Relaxed structures from a DFT study of the I2 stacking fault on (0001) in a random wurtzite Ga0.25In0.75N alloy

They can include metastable forms and reference structures, such as a clean host or a free molecule. Learned potentials proposed many of the starting structures, and made any amorphous part.

The alloy (18 Ga, 54 In and 72 N atoms), relaxed in r2SCAN:
144
Lattice="10.3629 -5.983 0 0 11.966 0 0 1.9943 16.7847" pbc="T T T"
In 3.531 -1.952 0.317
Ga 6.964 -1.952 0.323
In 10.304 -1.945 0.311
In 1.768 0.981 0.344
In 8.559 0.953 0.345
Ga 6.877 3.944 0.344
In 3.491 3.968 0.288
In 1.691 6.965 0.349
In 5.271 7.03 0.344
In 8.548 6.993 0.33
Ga 5.243 1.018 0.362
In 10.289 3.923 0.39
N 5.229 1.011 2.305
N 6.897 3.932 2.288
N 7.084 -2.027 2.362
N 3.433 4.025 2.445
N 10.221 -1.891 2.476
N 8.72 0.9 2.509
N 1.699 0.996 2.494
N 8.483 7.018 2.5
N 1.595 7.07 2.516
N 5.325 7.102 2.505
N 3.494 10.004 2.455
N 10.296 3.794 2.553
In 10.29 -3.947 3.103
In 5.288 -0.984 3.07
Ga 8.633 -0.966 3.131
In 8.559 4.949 3.147
In 5.241 5.011 3.097
In 3.458 7.994 3.137
Ga 6.937 8.065 3.109
In 1.688 10.907 3.139
Ga 10.288 1.912 3.168
In 3.509 1.975 3.151
In 6.946 1.975 3.164
In 1.673 5.014 3.15
N 8.613 -0.818 5.126
N 10.186 1.884 5.144
N 6.899 8.073 5.081
N 10.354 -3.989 5.248
N 5.208 -0.796 5.227
N 5.346 4.886 5.249
N 3.639 1.906 5.325
N 8.444 4.864 5.314
N 1.773 4.953 5.283
N 3.466 7.996 5.287
N 1.681 10.917 5.277
N 6.899 2 5.355
In 6.913 -1.896 5.905
In 10.308 -1.949 5.912
In 1.762 0.987 5.925
Ga 8.565 1.03 5.875
In 10.277 3.905 5.907
In 5.233 6.939 5.9
In 8.576 6.95 5.869
In 1.667 6.999 5.906
Ga 5.274 1.01 5.962
Ga 6.867 3.901 5.981
In 3.545 3.967 5.959
In 3.517 10.047 5.956
N 8.52 1.089 7.876
N 5.332 0.923 7.957
N 6.755 3.886 7.982
N 10.352 3.96 8.049
N 1.724 7.007 8.043
N 8.586 6.96 8.01
N 10.334 -1.991 8.061
N 6.81 -1.907 8.07
N 1.758 0.982 8.07
N 3.571 4.044 8.114
N 5.188 6.819 8.065
N 3.62 10.076 8.116
Ga 6.891 1.98 8.583
Ga 5.231 -0.928 8.696
In 8.61 -0.91 8.741
In 3.561 1.962 8.673
In 8.552 4.926 8.695
Ga 5.195 4.952 8.69
In 3.493 8 8.74
In 6.866 8.006 8.717
In 10.341 -4.035 8.755
In 10.314 1.954 8.77
In 1.745 4.99 8.767
In 1.737 10.928 8.799
N 6.962 2.005 10.569
N 5.213 -0.924 10.672
N 5.163 5.029 10.666
N 3.439 1.976 10.816
N 10.344 -4.185 10.924
N 8.824 -0.892 10.907
N 1.598 5.049 10.937
N 8.747 4.998 10.864
N 0.131 7.89 10.941
N 6.916 8.032 10.852
N 3.35 8.101 10.908
N 1.587 10.836 10.987
In 5.221 2.998 11.408
In 3.415 -0.045 11.513
In 6.965 0.04 11.496
In 8.68 2.94 11.507
In 1.69 2.975 11.534
Ga 10.348 5.906 11.539
In 3.419 6.035 11.538
In 6.931 5.983 11.474
In 5.181 9.064 11.54
In 8.673 -2.958 11.587
Ga 0.041 6.041 11.61
Ga 1.697 8.926 11.567
N 10.311 5.927 13.509
N 1.747 8.819 13.548
N 10.36 0.157 13.623
N 5.193 2.969 13.561
N 6.873 5.949 13.61
N 7.06 -0.05 13.671
N 3.499 -0.01 13.673
N 8.579 2.792 13.669
N 1.687 3.003 13.683
N 3.345 6.074 13.717
N 5.352 9.105 13.709
N 8.518 -2.9 13.753
In 10.349 3.888 14.247
In 10.328 -1.893 14.344
Ga 8.643 0.949 14.316
In 1.684 0.955 14.307
In 3.472 3.992 14.331
Ga 1.685 6.989 14.284
In 8.6 6.982 14.337
In 3.452 9.916 14.322
Ga 6.945 -1.897 14.36
In 5.284 0.982 14.378
In 6.904 3.955 14.374
In 5.196 7.038 14.354
N 6.909 -1.776 16.338
N 8.513 0.946 16.299
N 1.725 6.961 16.271
N 10.304 3.939 16.383
N 10.357 -2.002 16.492
N 3.615 3.88 16.485
N 6.796 4.058 16.532
N 8.482 6.901 16.502
N 5.322 6.953 16.509
N 3.462 9.955 16.469
N 1.687 12.91 16.459
N 5.364 1.103 16.56

The alloy (18 Ga, 54 In and 72 N atoms), relaxed in r2SCAN:
144
Lattice="10.3629 -5.983 0 0 11.966 0 1.7271 -0.9972 16.7884" pbc="T T T"
In 3.532 -1.951 0.316
Ga 6.968 -1.957 0.326
In 10.319 -1.95 0.309
In 1.767 0.985 0.346
In 8.566 0.957 0.34
Ga 6.879 3.939 0.343
In 3.493 3.968 0.288
In 1.704 6.964 0.346
In 5.27 7.025 0.337
In 8.556 6.986 0.326
Ga 5.244 1.019 0.357
In 10.29 3.923 0.397
N 5.227 1.013 2.3
N 6.899 3.932 2.288
N 7.082 -2.029 2.367
N 3.435 4.026 2.441
N 3.492 -1.965 2.454
N 10.226 -1.891 2.476
N 8.719 0.903 2.508
N 1.699 0.998 2.494
N 8.488 7.018 2.497
N 1.596 7.07 2.512
N 5.326 7.099 2.497
N 10.293 3.796 2.562
Ga 6.938 -3.907 3.104
In 10.291 -3.946 3.108
In 5.284 -0.981 3.066
Ga 8.634 -0.964 3.126
In 3.508 1.977 3.148
In 1.678 5.015 3.149
In 5.241 5.012 3.094
In 3.461 7.988 3.135
In 1.69 10.91 3.14
Ga 10.289 1.91 3.168
In 6.942 1.975 3.164
In 8.555 4.954 3.155
N 6.901 -3.905 5.076
N 8.61 -0.816 5.125
N 10.185 1.881 5.147
N 5.195 -0.793 5.224
N 5.344 4.89 5.244
N 10.364 -3.983 5.252
N 3.637 1.907 5.317
N 8.436 4.879 5.325
N 1.787 4.951 5.279
N 3.468 7.978 5.282
N 1.686 10.92 5.279
N 6.886 2.003 5.357
In 3.516 -1.943 5.948
In 6.901 -1.904 5.878
In 10.318 -1.937 5.903
In 1.772 0.991 5.932
Ga 8.551 1.037 5.872
In 10.274 3.911 5.888
In 5.237 6.935 5.912
In 1.669 6.991 5.912
In 8.588 6.968 5.886
Ga 5.257 1.01 5.972
Ga 6.856 3.906 5.983
In 3.556 3.96 5.964
N 8.486 1.105 7.874
N 8.629 -4.957 8.036
N 6.776 -1.923 8.034
N 10.354 -1.945 8.049
N 5.295 0.92 7.976
N 6.738 3.897 7.985
N 10.336 3.978 8.027
N 3.61 -1.954 8.106
N 1.775 0.982 8.079
N 3.604 4.031 8.112
N 5.206 6.814 8.079
N 1.714 6.985 8.052
Ga 6.851 1.996 8.59
In 6.877 -3.953 8.737
Ga 5.198 -0.955 8.673
In 8.573 -0.919 8.67
In 3.545 1.978 8.749
In 10.3 1.967 8.726
Ga 5.195 4.963 8.73
In 8.534 4.954 8.656
In 10.397 -3.97 8.77
In 1.794 4.966 8.783
In 3.486 7.943 8.781
In 1.747 10.907 8.755
N 5.143 -0.977 10.644
N 6.866 2.038 10.584
N 5.09 5.1 10.732
N 8.673 -0.963 10.811
N 8.622 5.012 10.806
N 6.931 -3.92 10.877
N 10.556 -3.911 10.94
N 10.475 1.993 10.887
N 3.334 2.054 10.918
N 1.707 10.758 10.924
N 1.883 4.901 10.954
N 3.328 7.856 10.97
In 6.879 0.033 11.419
In 8.635 2.967 11.448
In 3.409 -0.015 11.504
In 5.145 3.065 11.486
Ga 3.462 5.937 11.521
In 6.891 6.021 11.547
Ga 1.718 8.89 11.543
In 5.118 8.998 11.515
In 10.377 -5.988 11.577
In 8.719 -2.969 11.585
In 10.449 -0.051 11.572
Ga 1.78 3.041 11.606
N 3.509 5.831 13.511
N 1.68 8.914 13.512
N 6.889 -0.011 13.569
N 8.59 2.945 13.588
N 1.732 3.151 13.622
N 10.237 -5.909 13.748
N 5.213 -2.965 13.675
N 8.799 -3.046 13.74
N 10.332 -0.195 13.726
N 3.412 0.015 13.655
N 5.076 3.094 13.673
N 7.078 6.096 13.717
In 5.179 1.02 14.33
In 1.684 1.095 14.327
Ga 3.424 4.004 14.265
In 10.319 3.972 14.33
In 1.749 6.879 14.256
In 5.193 6.949 14.308
In 3.399 9.947 14.32
Ga 8.672 -4.902 14.376
In 7.01 -2 14.386
Ga 10.385 -2.043 14.35
In 8.626 0.955 14.368
In 6.922 4.035 14.356
N 10.252 -2.049 16.327
N 3.462 3.971 16.256
N 8.64 -4.777 16.351
N 12.046 0.948 16.391
N 5.339 0.892 16.483
N 1.723 0.987 16.478
N 8.524 1.064 16.53
N 10.21 3.901 16.499
N 7.051 3.955 16.509
N 5.195 6.969 16.458
N 3.413 9.922 16.47
N 7.093 -1.888 16.568

The alloy (18 Ga, 54 In and 72 N atoms), relaxed in r2SCAN:
144
Lattice="10.3629 -5.983 0 0 11.966 0 -1.7271 -0.9972 16.7796" pbc="T T T"
In 3.52 -1.959 0.323
Ga 6.965 -1.955 0.325
In 10.299 -1.945 0.315
In 1.755 0.978 0.35
In 8.557 0.96 0.345
Ga 6.879 3.94 0.346
In 3.489 3.968 0.288
In 5.274 7.021 0.343
In 8.548 6.989 0.33
Ga 5.24 1.017 0.362
In 10.283 3.923 0.4
In 1.69 6.971 0.35
N 5.23 1.014 2.305
N 6.901 3.931 2.29
N 7.087 -2.031 2.362
N 3.435 4.028 2.447
N 8.484 -4.951 2.497
N 3.49 -1.963 2.466
N 8.72 0.902 2.508
N 1.695 0.998 2.501
N -0.141 4.093 2.48
N 1.594 7.075 2.517
N 5.329 7.1 2.504
N -0.07 9.778 2.562
Ga 6.942 -3.905 3.109
In 1.683 -1.056 3.15
In 5.292 -0.982 3.064
Ga 8.631 -0.965 3.129
In -0.08 2.038 3.109
In 3.51 1.976 3.148
In 1.675 5.019 3.149
In 5.243 5.01 3.099
In 3.462 7.987 3.14
In 6.946 1.974 3.167
In 8.557 4.953 3.156
Ga -0.077 7.894 3.173
N 6.913 -3.899 5.08
N 8.608 -0.819 5.121
N -0.182 7.863 5.149
N 5.221 -0.789 5.223
N 1.675 -1.038 5.293
N 3.644 1.911 5.325
N -0.02 2.003 5.252
N 5.352 4.888 5.25
N 8.44 4.868 5.321
N 1.779 4.964 5.282
N 3.476 7.984 5.292
N 6.899 1.997 5.355
In 8.581 -5.019 5.9
In 3.528 -1.919 5.921
In 6.916 -1.906 5.906
In 1.758 1.012 5.919
Ga 8.557 1.02 5.879
In -0.054 4.05 5.901
In 5.256 6.939 5.907
In 1.664 7.008 5.916
In -0.095 9.884 5.909
Ga 5.276 1.014 5.973
Ga 6.866 3.893 5.981
In 3.55 3.974 5.956
N 8.5 1.059 7.879
N 8.612 -5.025 8.049
N 5.328 0.928 7.98
N 6.752 3.861 7.974
N -0.017 4.038 8.042
N 3.632 -1.89 8.073
N 6.809 -1.933 8.067
N 1.743 1.041 8.064
N 3.586 4.069 8.11
N 5.246 6.823 8.073
N 1.715 7.043 8.06
N -0.025 9.935 8.053
Ga 6.901 1.971 8.609
In 1.749 -1.011 8.688
Ga 5.232 -0.942 8.68
In 3.555 1.992 8.685
In 8.528 4.893 8.714
Ga 5.223 4.953 8.687
In 3.53 8.001 8.695
In 6.913 -3.963 8.788
In 8.598 -0.94 8.757
In -0.03 2.017 8.768
In 1.763 5.017 8.759
In -0.095 7.929 8.779
N 5.223 -0.956 10.649
N 7.047 2.009 10.628
N 5.222 5.014 10.655
N 1.68 -1.025 10.834
N 3.424 2.032 10.837
N 3.493 8.024 10.847
N 7.094 -3.889 10.944
N 8.773 -1.057 10.93
N -0.147 2.066 10.939
N 8.598 4.786 10.886
N 1.629 5.103 10.924
N -0.154 7.833 10.965
In 5.26 2.991 11.405
In 5.254 -2.933 11.547
In -0.072 -0.015 11.525
In 3.458 -0.017 11.471
In 6.963 -0.001 11.475
Ga 8.607 2.91 11.475
In 3.505 6 11.528
In 1.664 8.916 11.539
Ga 8.669 -2.913 11.609
In 1.666 3.045 11.582
Ga -0.022 5.935 11.574
In 6.924 5.998 11.553
N 8.567 2.927 13.453
N 8.631 -2.818 13.623
N 6.857 -0.179 13.644
N 3.449 -0.038 13.613
N 5.177 2.958 13.554
N 0.026 5.829 13.552
N 5.337 -3.037 13.709
N -0.061 0.007 13.675
N 3.646 6.079 13.701
N 6.784 6.066 13.722
N 1.754 8.957 13.697
N 1.607 3.078 13.753
In 8.628 0.902 14.238
In 8.585 -4.876 14.327
Ga 6.917 -2.023 14.317
In 1.722 0.989 14.345
Ga -0.046 4.004 14.3
In 3.487 4.016 14.343
In 6.88 3.989 14.325
In 1.747 6.907 14.314
In -0.065 9.923 14.298
In 3.546 -2.026 14.402
In 5.176 0.97 14.357
Ga 5.222 7.07 14.358
N 5.183 -4.773 16.335
N 6.785 -2.037 16.3
N -0.009 3.973 16.282
N 8.576 0.952 16.375
N 8.622 -4.992 16.477
N 1.877 0.885 16.497
N 5.066 1.067 16.519
N 6.754 3.906 16.49
N 3.598 3.951 16.499
N 1.74 6.958 16.464
N -0.051 9.915 16.453
N 3.63 -1.896 16.578

The alloy (18 Ga, 54 In and 72 N atoms), relaxed in r2SCAN:
144
Lattice="10.3629 -5.983 0 0 11.966 0 1.7271 0.9972 16.7851" pbc="T T T"
In 3.542 -1.952 0.349
Ga 6.972 -1.957 0.321
In 10.294 -1.959 0.306
In 1.762 0.989 0.349
In 8.555 0.952 0.338
In 3.491 3.966 0.302
In 1.695 6.974 0.331
In 5.288 7.023 0.339
In 8.549 6.985 0.334
Ga 5.246 1.025 0.357
Ga 6.876 3.939 0.351
In 10.302 3.924 0.379
N 5.231 1.015 2.304
N 6.898 3.928 2.294
N 7.085 -2.033 2.361
N 10.217 -1.894 2.472
N 8.717 0.9 2.5
N 1.699 1.003 2.498
N 10.301 3.8 2.548
N 3.439 4.023 2.452
N 8.485 7.017 2.499
N 1.596 7.075 2.501
N 5.332 7.096 2.501
N 3.498 10.004 2.482
In 10.287 -3.947 3.109
In 5.294 -0.979 3.075
Ga 8.629 -0.965 3.124
In 1.674 5.018 3.128
In 5.244 5.008 3.107
In 8.56 4.951 3.146
In 3.462 7.985 3.135
Ga 6.94 8.059 3.111
In 1.69 10.914 3.147
Ga 10.288 1.913 3.154
In 3.513 1.975 3.158
In 6.948 1.973 3.172
N 8.599 -0.815 5.117
N 10.178 1.883 5.128
N 6.901 8.06 5.083
N 5.206 -0.8 5.236
N 10.348 -3.986 5.252
N 3.643 1.906 5.332
N 5.345 4.877 5.259
N 8.437 4.873 5.315
N 1.779 4.955 5.258
N 3.465 7.981 5.286
N 1.685 10.929 5.289
N 6.896 1.996 5.363
In 6.91 -1.911 5.901
In 10.308 -1.931 5.877
In 1.762 1.005 5.932
Ga 8.563 1.029 5.877
In 10.272 3.905 5.881
In 5.234 6.929 5.905
In 1.654 6.994 5.893
In 8.58 6.953 5.895
Ga 5.272 1.004 5.977
Ga 6.87 3.896 5.99
In 3.537 3.968 5.966
In 3.517 10.029 5.955
N 8.524 1.089 7.882
N 10.327 -1.93 8.008
N 5.327 0.903 7.98
N 6.77 3.872 7.993
N 10.348 3.976 8.012
N 1.684 7.003 8.025
N 8.609 6.982 8.049
N 6.793 -1.949 8.062
N 1.752 1.036 8.081
N 3.556 4.051 8.123
N 5.187 6.788 8.068
N 3.606 10.029 8.126
Ga 6.901 1.962 8.598
Ga 5.221 -0.973 8.693
In 8.58 -0.924 8.714
In 3.573 1.978 8.703
Ga 5.203 4.92 8.694
In 8.573 4.938 8.703
In 3.464 7.932 8.733
In 6.849 7.972 8.75
In 1.729 10.959 8.724
In 10.347 -3.93 8.753
In 10.311 1.994 8.777
In 1.724 5.004 8.782
N 6.993 1.95 10.587
N 5.191 -1.032 10.664
N 5.198 4.936 10.656
N 10.366 -3.767 10.915
N 8.749 -1.025 10.863
N 3.475 1.999 10.852
N 8.798 4.947 10.871
N 3.279 7.837 10.897
N 6.865 7.937 10.89
N 1.599 10.926 10.877
N 10.504 2.077 10.952
N 1.565 5.073 10.957
In 5.255 0.976 11.448
In 6.956 3.956 11.414
In 3.423 9.928 11.44
In 6.941 -1.989 11.529
In 1.696 1.015 11.517
In 8.718 1.016 11.531
In 3.412 4.042 11.504
Ga 10.392 3.982 11.522
In 5.105 6.899 11.535
Ga 10.335 -1.916 11.577
Ga 1.669 6.944 11.59
In 8.679 7.015 11.57
N 10.37 4.015 13.488
N 10.229 -1.896 13.581
N 5.274 0.969 13.613
N 6.935 4.005 13.567
N 1.696 6.791 13.603
N 3.478 9.938 13.59
N 7.013 -2.043 13.693
N 1.726 1.038 13.667
N 8.798 0.962 13.681
N 3.451 4.114 13.677
N 5.024 6.864 13.7
N 8.631 7.195 13.735
In 1.709 8.884 14.222
Ga 8.662 -2.884 14.322
In 3.474 -0.014 14.31
Ga 10.363 -0.042 14.286
In 5.194 3.005 14.318
In 8.668 3.006 14.34
In 1.659 3.08 14.302
Ga 3.389 5.963 14.312
In 6.912 6.016 14.344
In 10.332 5.998 14.348
In 5.208 8.923 14.326
In 7.028 -0.009 14.413
N 8.654 -2.777 16.314
N 10.243 -0.051 16.28
N 3.445 5.957 16.295
N 12.024 2.94 16.367
N 5.336 2.887 16.479
N 1.71 2.973 16.46
N 8.526 3.066 16.51
N 7.046 5.944 16.504
N 10.209 5.894 16.512
N 5.209 8.967 16.477
N 3.441 11.92 16.467
N 7.094 0.105 16.588

The alloy (18 Ga, 54 In and 72 N atoms), relaxed in r2SCAN:
144
Lattice="10.3629 -5.983 0 0 11.966 0 -1.7271 0.9972 16.7865" pbc="T T T"
In 3.546 -1.962 0.325
Ga 6.968 -1.956 0.338
In 10.316 -1.953 0.296
In 1.774 0.975 0.346
Ga 6.87 3.948 0.342
In 3.504 3.957 0.31
In 1.711 6.961 0.318
In 5.272 7.028 0.336
In 8.557 6.997 0.338
Ga 5.241 1.021 0.352
In 8.557 0.965 0.354
In 10.296 3.931 0.396
N 5.224 1.013 2.3
N 6.892 3.932 2.289
N 7.081 -2.033 2.371
N 3.496 -1.968 2.46
N 8.715 0.904 2.511
N 1.701 0.999 2.494
N 3.438 4.022 2.458
N -0.141 4.091 2.466
N 8.486 7.021 2.503
N 1.598 7.071 2.491
N 5.325 7.098 2.499
N -0.066 9.784 2.561
Ga 6.936 -3.907 3.112
In 5.286 -0.981 3.072
Ga 8.63 -0.965 3.122
In -0.072 2.037 3.107
In 1.675 5.018 3.137
In 5.241 5.011 3.109
In 8.554 4.953 3.148
In 3.458 7.986 3.137
In 1.694 10.911 3.142
In 3.51 1.973 3.162
In 6.94 1.976 3.168
Ga -0.074 7.894 3.155
N 6.901 -3.907 5.085
N 8.601 -0.818 5.115
N -0.183 7.863 5.13
N 5.202 -0.8 5.231
N 3.642 1.907 5.335
N -0.011 1.997 5.25
N 5.345 4.88 5.261
N 8.437 4.872 5.319
N 1.781 4.956 5.268
N 3.464 7.984 5.284
N 1.689 10.928 5.282
N 6.895 1.996 5.36
In 6.908 -1.907 5.897
In 1.762 1 5.935
Ga 8.561 1.026 5.873
In -0.056 4.05 5.881
In 5.232 6.933 5.907
In 1.656 6.999 5.898
In 8.583 6.954 5.895
In -0.086 9.888 5.876
In 3.516 -1.936 5.957
Ga 5.272 1.003 5.974
Ga 6.867 3.895 5.99
In 3.541 3.968 5.973
N 8.515 1.079 7.878
N 5.328 0.9 7.973
N 6.764 3.871 7.994
N -0.037 4.048 8.013
N 1.685 7.016 8.029
N -0.006 9.954 8.008
N 3.606 -1.937 8.122
N 6.788 -1.94 8.057
N 1.756 1.025 8.085
N 3.566 4.052 8.134
N 5.186 6.801 8.069
N 8.616 6.98 8.052
Ga 6.896 1.958 8.6
Ga 5.214 -0.97 8.694
In 8.576 -0.931 8.724
In 3.578 1.97 8.699
Ga 5.209 4.939 8.701
In 8.574 4.926 8.684
In 3.464 7.942 8.748
In 6.856 7.983 8.739
In 1.735 10.949 8.741
In -0.005 2.048 8.759
In 1.727 5.011 8.763
In -0.071 7.971 8.769
N 6.987 1.948 10.589
N 5.172 -1.02 10.662
N 5.211 4.991 10.671
N 3.491 1.99 10.844
N 8.798 4.91 10.844
N 8.747 -1.057 10.877
N 0.03 2.197 10.927
N 1.577 5.089 10.931
N 3.274 7.854 10.916
N 0.087 8.034 10.941
N 6.898 7.966 10.874
N 1.608 10.901 10.899
In 6.945 3.956 11.415
In 8.687 -4.993 11.517
In 6.906 -1.972 11.547
In 1.726 0.997 11.531
In 5.262 0.977 11.475
In 3.423 4.045 11.453
Ga 0.022 9.935 11.509
In 3.439 9.934 11.505
In 8.678 0.975 11.56
Ga 0.009 4.064 11.558
Ga 1.636 6.965 11.561
In 5.135 6.971 11.553
N 1.559 6.894 13.549
N -0.005 9.935 13.473
N 5.376 0.947 13.643
N 3.487 4.036 13.6
N 6.902 4 13.572
N -0.008 4.118 13.551
N 8.63 -4.958 13.665
N 3.576 -2.043 13.674
N 6.78 -1.903 13.719
N 8.601 0.806 13.737
N 1.795 0.973 13.685
N 5.162 7.193 13.723
In 8.61 -2.913 14.303
In 8.632 2.919 14.263
In 1.726 3.027 14.304
Ga -0.035 5.955 14.271
In 3.419 6.051 14.33
In 1.737 8.935 14.251
In 0.005 11.921 14.31
Ga 5.196 -2.893 14.355
In 3.583 -0.007 14.392
Ga 6.906 -0.041 14.357
In 5.188 2.984 14.353
In 6.862 6.01 14.357
N 5.191 -2.78 16.34
N 6.787 -0.042 16.332
N 0.026 5.943 16.26
N 8.583 2.947 16.399
N 1.75 8.964 16.414
N 8.64 -3.009 16.462
N 1.881 2.889 16.47
N 5.068 3.064 16.522
N 6.753 5.905 16.522
N 3.584 5.956 16.492
N -0.02 11.903 16.465
N 3.645 0.103 16.575

The alloy (18 Ga, 54 In and 72 N atoms), relaxed in r2SCAN:
144
Lattice="10.3629 -5.983 0 0 11.966 0 0 -1.9943 16.7914" pbc="T T T"
In 8.54 -4.971 0.35
Ga 6.966 -1.954 0.323
In 10.3 -1.967 0.296
In 3.528 -1.941 0.324
In 1.775 0.978 0.342
In 3.494 3.967 0.299
Ga 6.876 3.952 0.341
In 1.695 6.972 0.341
In 5.262 7.031 0.338
Ga 5.247 1.022 0.366
In 8.563 0.961 0.353
In 10.295 3.934 0.363
N 5.229 1.011 2.31
N 6.897 3.934 2.286
N 7.081 -2.033 2.363
N 3.438 4.022 2.449
N 8.482 -4.947 2.51
N 3.491 -1.962 2.46
N 10.218 -1.896 2.465
N 8.718 0.902 2.512
N 1.702 0.997 2.49
N 10.298 3.799 2.536
N 1.596 7.074 2.509
N 5.323 7.098 2.501
Ga 6.934 -3.906 3.113
In 10.29 -3.949 3.103
In 1.688 -1.056 3.142
In 5.287 -0.984 3.073
Ga 8.63 -0.966 3.123
In 8.56 4.949 3.143
In 1.673 5.015 3.13
In 5.242 5.01 3.103
In 3.458 7.992 3.14
Ga 10.288 1.916 3.159
In 3.511 1.974 3.158
In 6.945 1.977 3.169
N 6.898 -3.905 5.085
N 8.603 -0.816 5.117
N 10.18 1.886 5.136
N 10.351 -3.987 5.245
N 5.204 -0.802 5.234
N 1.688 -1.042 5.279
N 3.643 1.906 5.333
N 5.345 4.876 5.254
N 8.437 4.869 5.31
N 1.779 4.954 5.26
N 3.466 7.985 5.29
N 6.896 1.996 5.362
In 8.581 -5.017 5.885
In 6.912 -1.907 5.899
In 10.309 -1.935 5.88
In 1.761 0.998 5.925
Ga 8.562 1.028 5.878
In 10.275 3.911 5.884
In 5.234 6.925 5.905
In 1.657 6.994 5.896
In 3.516 -1.933 5.961
Ga 5.273 1.003 5.975
Ga 6.868 3.897 5.987
In 3.539 3.969 5.967
N 8.518 1.085 7.888
N 8.611 -4.998 8.036
N 10.331 -1.944 8.012
N 5.331 0.903 7.978
N 6.764 3.877 7.989
N 10.356 3.988 8.014
N 1.693 7.002 8.03
N 3.61 -1.93 8.13
N 6.802 -1.942 8.061
N 1.75 1.022 8.069
N 3.557 4.05 8.125
N 5.194 6.781 8.068
Ga 6.894 1.976 8.599
In 6.86 -3.993 8.727
In 10.347 -3.952 8.747
Ga 5.229 -0.971 8.696
In 8.593 -0.931 8.726
In 3.565 1.97 8.682
Ga 5.199 4.917 8.71
In 8.567 4.928 8.706
In 3.48 7.937 8.726
In 1.737 -1.007 8.752
In 10.31 2 8.754
In 1.724 4.999 8.784
N 6.975 1.996 10.59
N 5.21 -1.027 10.671
N 5.177 4.936 10.685
N 3.457 1.981 10.819
N 6.892 -4.018 10.856
N 10.358 -3.819 10.904
N 1.616 -1.043 10.915
N 8.785 -1.034 10.886
N 8.791 4.924 10.871
N 3.32 7.849 10.885
N 0.132 8.07 10.921
N 1.559 5.072 10.963
In 5.246 0.993 11.426
In 3.453 -2.037 11.472
In 6.964 -1.991 11.525
In 8.698 1.033 11.489
In 3.382 4.005 11.505
In 6.941 3.99 11.48
In 5.152 6.918 11.536
Ga 1.679 6.982 11.523
Ga 0.029 9.959 11.525
In 8.659 -4.986 11.574
Ga 10.36 -1.986 11.584
In 1.703 1.019 11.557
N 10.352 4.029 13.498
N 1.716 6.952 13.481
N 10.335 -2.182 13.605
N 3.539 -2.015 13.634
N 5.24 1.026 13.578
N 8.629 1.038 13.627
N 8.512 -4.908 13.739
N 7.078 -2.039 13.683
N 1.729 1.115 13.722
N 3.297 3.898 13.679
N 6.888 4.205 13.666
N 5.277 6.906 13.7
In 10.356 -0.092 14.239
In 1.718 8.961 14.247
In 10.323 -5.941 14.323
Ga 8.642 -3.028 14.323
In 3.492 0.019 14.327
Ga 1.67 2.977 14.31
In 5.178 3.043 14.333
In 8.607 3.057 14.333
In 3.436 5.955 14.309
In 5.297 -3.013 14.401
In 6.931 -0.006 14.387
Ga 6.916 6.075 14.352
N 6.909 -5.776 16.339
N 8.518 -3.031 16.311
N 1.723 2.971 16.297
N 10.306 -0.049 16.381
N 1.698 8.93 16.414
N 10.352 -6.022 16.477
N 3.619 -0.102 16.488
N 6.799 0.075 16.545
N 8.48 2.927 16.502
N 5.316 2.964 16.496
N 3.461 5.987 16.461
N 5.364 -2.886 16.583
